Relaxed crystal structures

La3Mn2Sb3O14 (R-3m), relaxed in r2SCAN+U:
{"group": "R-3m", "cell": {"a": 7.566, "c": 17.813}, "sites": [["La", "9d", 0.5, 0, 0.5], ["Mn", "3a", 0, 0, 0], ["Mn", "3b", 0, 0, 0.5], ["Sb", "9e", 0.5, 0, 0], ["O", "6c", 0, 0, 0.1131], ["O", "18h", 0.1312, 0.8688, 0.6852], ["O", "18h", 0.1472, 0.8528, 0.4415]]}

LaMnSbO (P4/nmm), relaxed in r2SCAN+U:
{"group": "P4/nmm", "origin": 2, "cell": {"a": 4.282, "c": 9.656}, "sites": [["La", "2c", 0.25, 0.25, 0.1165], ["Mn", "2b", 0.75, 0.25, 0.5], ["Sb", "2c", 0.25, 0.25, 0.6823], ["O", "2a", 0.75, 0.25, 0]]}
